Relaxed crystal structures

Hf2PdCu (Fm-3m), relaxed in PBE:
{"group": "Fm-3m", "cell": {"a": 6.584}, "sites": [["Cu", "4a", 0, 0, 0], ["Hf", "8c", 0.25, 0.25, 0.25], ["Pd", "4b", 0.5, 0.5, 0.5]]}

MgCu2Ga (Fm-3m), relaxed in PBE:
{"group": "Fm-3m", "cell": {"a": 6.118}, "sites": [["Mg", "4a", 0, 0, 0], ["Cu", "8c", 0.25, 0.25, 0.25], ["Ga", "4b", 0.5, 0.5, 0.5]]}

MgCu2Sn (Fm-3m), relaxed in PBE:
{"group": "Fm-3m", "cell": {"a": 6.42}, "sites": [["Mg", "4a", 0, 0, 0], ["Cu", "8c", 0.25, 0.25, 0.25], ["Sn", "4b", 0.5, 0.5, 0.5]]}

Zr2IrCu (Fm-3m), relaxed in PBE:
{"group": "Fm-3m", "cell": {"a": 6.583}, "sites": [["Cu", "4a", 0, 0, 0], ["Zr", "8c", 0.25, 0.25, 0.25], ["Ir", "4b", 0.5, 0.5, 0.5]]}
